Relaxed surfaces of InTlCl2Br4 (C2)

Miller indices refer to the conventional cell with roughly a = 6.8 Å, b = 11.5 Å, c = 6.6 Å, beta = 110.0°. A slab's termination, or an adsorbate's site, needn't be the most stable one. Unless it was free, the lattice is the bulk crystal's, which may come from another functional.

A (001) slab (8 Br, 4 Cl, 2 In and 2 Tl atoms), relaxed in r2SCAN+rVV10:
16
Lattice="6.66 0 0 -3.2122 5.8342 0 0 0 23.8018" pbc="T T F"
Br 2.867 0.91 7.193
Br -0.565 2.836 7.16
Cl 2.918 5.012 7.306
In 5.056 0.951 8.763
Tl -1.538 4.846 8.761
Cl 0.469 0.871 10.227
Br 4.021 2.885 10.323
Br 0.7 4.938 10.341
Br 5.03 0.995 13.461
Br -1.443 4.91 13.479
Cl 1.821 3.159 13.575
Tl 4.031 3 15.041
In 0.752 4.937 15.039
Cl 2.823 4.851 16.496
Br 2.944 1.039 16.609
Br -0.399 3.118 16.642

A (001) slab (12 Br, 6 Cl, 3 In and 3 Tl atoms), relaxed in r2SCAN+rVV10 with the first 8 atoms held:
24
Lattice="6.66 0 0 -3.2122 5.8342 0 0 0 30.0509" pbc="T T F"
Br 5.034 0.992 13.449
Br -1.447 4.916 13.468
Cl 1.825 3.166 13.556
Tl 4.029 3.002 15.025
In 0.753 4.938 15.025
Cl 2.823 4.854 16.495
Br 2.923 1.042 16.583
Br -0.385 3.091 16.602
Br 2.867 0.91 7.193
Br -0.565 2.836 7.16
Cl 2.918 5.012 7.306
In 5.056 0.951 8.763
Tl -1.538 4.846 8.761
Cl 0.469 0.871 10.227
Br 4.021 2.885 10.323
Br 0.7 4.938 10.341
Br 4.127 3.066 19.728
Br 0.728 4.984 19.71
Cl 0.731 1.314 19.824
Tl 2.941 1.156 21.29
In -0.338 3.092 21.288
Cl 1.733 3.006 22.745
Br 5.171 1.273 22.891
Br -1.358 5.029 22.858
